Relaxed structures from a DFT study of C on O's site in ZrO2 (P21/c); on the O site with 3 Zr at a mean 2.09 Å

They can include metastable forms, forms that only their symmetry keeps from distorting, and reference structures, such as a clean host or a free molecule. Many lattices were held, and may come from another functional. Learned potentials proposed many of the starting structures, and made any amorphous part.

A supercell with the defect (1 C, 95 O and 48 Zr atoms, charge +2, net moment 2 μB), relaxed in HSE06:
144
Lattice="-4.2917 -10.4497 -5.2508 4.2917 -10.4497 5.2508 -11.1685 5.2249 5.2802" pbc="T T T"
Zr -3.398 -10.238 -3.728
O -4.962 -9.116 -2.739
O -4.525 -11.791 -2.498
O -4.505 -6.57 -2.497
O -2.594 -14.736 -1.87
O -2.603 -9.526 -1.872
O -7.801 -9.558 -1.835
O -2.611 -4.328 -1.835
Zr -6.075 -10.671 -1.512
Zr -6.059 -5.457 -1.531
Zr -3.811 -13.28 -1.094
Zr -3.818 -8.08 -1.098
Zr -8.951 -8.034 -1.081
O -2.111 -17.361 -0.765
O -7.284 -12.148 -0.762
O -12.414 -6.966 -0.777
O -7.268 -6.912 -0.766
O -2.12 -6.931 -0.768
O -2.147 -12.096 -0.721
O -0.245 -19.636 -0.118
O -5.372 -14.392 -0.106
O -0.236 -14.4 -0.123
O -10.522 -9.171 -0.084
O -5.385 -9.178 -0.111
O -0.208 -9.176 -0.131
O -10.521 -3.958 -0.106
O -5.38 -3.961 -0.112
O -0.223 -3.962 -0.129
O -4.941 -11.718 0.144
O -4.919 -6.504 0.132
O -10.093 -6.495 0.152
O -3.023 -14 0.76
O -3.003 -8.818 0.752
O -8.194 -8.732 0.804
O -13.365 -3.54 0.799
O -8.151 -3.501 0.784
O -3.058 -3.526 0.789
Zr -1.334 -18.063 1.115
Zr -6.493 -12.838 1.119
Zr -1.344 -12.846 1.114
Zr -11.657 -7.606 1.137
Zr -6.484 -7.626 1.121
Zr -1.321 -7.636 1.085
Zr -11.695 -2.4 1.135
Zr -1.342 -2.399 1.111
O -7.678 -0.875 1.124
Zr -6.335 -2.608 1.151
Zr 0.905 -15.451 1.519
Zr -4.243 -15.438 1.536
Zr 0.936 -10.218 1.503
Zr -4.173 -5.073 1.547
Zr 0.912 -5.007 1.518
Zr -4.253 0.227 1.525
Zr -9.388 -10.22 1.571
Zr -4.246 -10.235 1.553
Zr -9.389 -5.013 1.559
O -2.557 -16.582 1.876
O -7.696 -11.353 1.864
O -12.871 -6.16 1.884
O -2.518 -6.171 1.866
O -7.684 -6.128 1.861
O -2.588 -0.933 1.854
O -2.62 -11.494 2.032
O -5.822 -14.347 2.523
O -0.649 -14.328 2.514
O -10.966 -9.091 2.53
O -5.8 -9.133 2.52
O -0.651 -9.117 2.501
O -5.749 -3.958 2.545
O -10.952 -3.872 2.522
O -0.655 -3.889 2.504
O -5.842 1.318 2.52
O -0.179 -11.776 2.733
O -5.519 -1.372 2.74
O -5.361 -17.022 2.769
O -10.518 -11.784 2.773
O -5.372 -11.811 2.79
O -5.352 -6.589 2.762
O -0.184 -6.575 2.753
O -10.513 -6.545 2.776
O -10.497 -1.317 2.759
O -8.603 0.821 3.327
O -8.641 -14.785 3.435
O -3.433 -14.656 3.418
O -8.64 -9.54 3.444
O -3.41 -9.452 3.357
O 1.678 -9.535 3.405
O -8.606 -4.309 3.414
O -3.443 -4.329 3.43
Zr -6.946 -15.914 3.739
Zr -12.075 -10.661 3.748
Zr -6.958 -10.681 3.745
Zr -1.685 -10.582 3.685
Zr -6.924 -5.466 3.756
Zr -12.083 -5.436 3.758
Zr -1.737 -5.449 3.754
Zr -12.088 -0.234 3.768
Zr -6.868 -0.14 3.841
Zr 0.51 -13.278 4.132
Zr -9.848 -13.286 4.169
Zr -4.763 -13.317 4.174
Zr -4.659 -8.05 4.159
Zr -9.85 -8.049 4.181
Zr 0.508 -8.037 4.165
Zr -4.655 -2.856 4.192
Zr -9.812 -2.816 4.152
Zr -9.821 2.372 4.165
O -8.08 -1.7 4.385
O -8.157 -12.174 4.478
O 2.181 -12.152 4.467
O -8.146 -6.92 4.492
O -2.965 -6.919 4.494
C -3.346 -11.541 5.076
O -6.277 -9.162 5.141
O -1.067 -9.165 5.145
O -6.237 -3.948 5.144
O -0.696 -11.762 5.338
O -10.945 -11.721 5.408
O -5.896 -11.709 5.404
O -10.954 -6.493 5.403
O -5.803 -6.486 5.39
O -0.632 -6.483 5.394
O -10.938 -1.28 5.393
O -5.777 -1.25 5.407
O -10.937 3.931 5.399
O -9.045 -3.493 6.035
O -9.03 1.663 6.005
O -9.073 -8.729 6.07
O -3.954 -8.711 6.051
O 1.249 -8.748 6.055
O -3.906 -3.519 6.054
Zr -7.38 -7.584 6.369
Zr -2.217 -7.61 6.366
Zr -7.345 -2.387 6.364
Zr -5.257 -10.159 6.739
Zr -5.117 -5.008 6.801
O -8.564 -11.357 7.128
O -8.548 -6.103 7.113
O -3.407 -6.129 7.111
O -8.549 -0.907 7.099
O -6.699 -9.085 7.777
O -6.679 -3.873 7.771
O -6.222 -6.566 8.026
Zr -7.78 -5.441 9.011

A supercell with the defect (1 C, 95 O and 48 Zr atoms, charge +2), relaxed in HSE06:
144
Lattice="-4.2917 -10.4497 -5.2508 4.2917 -10.4497 5.2508 -11.1685 5.2249 5.2802" pbc="T T T"
Zr -3.39 -10.237 -3.73
O -4.949 -9.11 -2.749
O -4.514 -11.802 -2.518
O -4.511 -6.566 -2.484
O -2.598 -14.76 -1.847
O -7.772 -9.542 -1.845
O -2.621 -9.545 -1.831
O -2.626 -4.342 -1.816
Zr -6.077 -10.674 -1.553
Zr -6.074 -5.427 -1.512
Zr -3.809 -13.298 -1.116
Zr -3.817 -8.055 -1.103
Zr -8.962 -8.049 -1.079
O -2.093 -17.361 -0.765
O -7.259 -12.175 -0.782
O -2.133 -12.12 -0.759
O -12.414 -6.963 -0.771
O -2.109 -6.954 -0.778
O -7.265 -6.904 -0.76
O -0.239 -19.624 -0.121
O -5.379 -14.401 -0.112
O -0.239 -14.386 -0.124
O -10.509 -9.181 -0.102
O -5.38 -9.19 -0.14
O -0.211 -9.167 -0.141
O -10.546 -3.988 -0.116
O -0.239 -3.954 -0.114
O -5.414 -3.946 -0.09
O -4.932 -11.723 0.092
O -10.077 -6.501 0.141
O -4.918 -6.499 0.139
O -8.166 -3.441 0.706
O -3.043 -13.951 0.777
O -8.16 -8.741 0.802
O -13.365 -3.523 0.807
O -3.075 -3.509 0.814
O -3.055 -8.764 0.861
Zr -1.33 -18.057 1.12
Zr -6.517 -12.858 1.101
Zr -1.334 -12.84 1.085
Zr -11.641 -7.62 1.125
Zr -6.472 -7.61 1.114
Zr -1.329 -7.611 1.085
Zr -11.69 -2.39 1.141
Zr -1.337 -2.404 1.101
Zr -6.452 -2.455 1.244
Zr -4.263 -10.304 1.403
Zr -4.239 -15.431 1.532
Zr 0.899 -15.449 1.527
Zr -9.373 -10.226 1.548
Zr 0.962 -10.225 1.479
Zr -9.384 -5.003 1.539
Zr 0.916 -5.006 1.525
Zr -4.243 0.235 1.538
Zr -4.227 -5.035 1.552
O -7.679 -6.112 1.842
O -2.521 -6.116 1.83
O -2.565 -0.907 1.826
O -2.551 -16.555 1.866
O -7.655 -11.327 1.851
O -2.547 -11.33 1.931
O -12.849 -6.138 1.868
O -7.692 -0.95 1.876
O -5.844 -14.355 2.524
O -0.664 -14.328 2.515
O -10.943 -9.103 2.531
O -5.628 -9.141 2.523
O -0.65 -9.107 2.484
O -10.95 -3.882 2.509
O -5.801 -3.884 2.549
O -0.661 -3.898 2.511
O -5.807 1.342 2.503
O -5.346 -11.829 2.725
O -0.149 -11.813 2.717
O -0.197 -6.575 2.746
O -5.349 -17.015 2.76
O -10.495 -11.783 2.774
O -10.491 -6.55 2.76
O -5.38 -6.592 2.775
O -5.341 -1.35 2.774
O -10.516 -1.339 2.771
O -8.642 -14.801 3.434
O -3.448 -14.634 3.403
O 1.656 -9.551 3.414
O -8.588 -9.525 3.431
O -8.594 -4.284 3.384
O -8.63 0.89 3.414
O -3.493 -4.372 3.458
Zr -6.952 -15.94 3.731
Zr -12.056 -10.658 3.75
Zr -1.54 -10.593 3.668
Zr -1.771 -5.466 3.736
Zr -12.072 -5.438 3.742
Zr -6.896 -10.669 3.76
Zr -6.927 -5.47 3.759
Zr -12.073 -0.223 3.762
Zr -6.925 -0.215 3.751
Zr -9.832 -13.287 4.169
Zr -4.829 -13.336 4.151
Zr 0.487 -13.318 4.162
C -3.824 -10.248 4.197
Zr -9.823 -8.053 4.172
Zr -4.724 -8.099 4.242
Zr 0.53 -8.013 4.159
Zr -9.815 -2.822 4.159
Zr -4.669 -2.845 4.197
Zr -9.835 2.373 4.175
O -2.936 -7.051 4.415
O -8.117 -12.169 4.465
O 2.159 -12.16 4.47
O -3.369 -11.413 4.483
O -8.136 -6.913 4.503
O -8.111 -1.7 4.496
O -1.037 -9.172 5.123
O -6.35 -9.157 5.203
O -6.236 -3.991 5.162
O -0.795 -11.758 5.329
O -5.84 -11.77 5.403
O -10.935 -11.709 5.409
O -5.764 -6.551 5.393
O -10.946 -6.485 5.382
O -0.635 -6.477 5.38
O -10.937 -1.265 5.395
O -5.773 -1.279 5.4
O -10.952 3.95 5.397
O -9.039 -3.516 6.041
O -3.881 -8.763 6.072
O -9.092 -8.721 6.083
O 1.249 -8.719 6.061
O -3.92 -3.511 6.079
O -9.052 1.693 6.054
Zr -7.367 -7.638 6.4
Zr -2.173 -7.613 6.359
Zr -7.34 -2.382 6.381
Zr -5.119 -10.266 6.788
Zr -5.126 -5.024 6.807
O -8.568 -11.352 7.126
O -8.538 -6.105 7.114
O -3.4 -6.146 7.076
O -8.552 -0.917 7.132
O -6.677 -9.126 7.799
O -6.678 -3.881 7.786
O -6.225 -6.576 8.026
Zr -7.79 -5.445 9.015
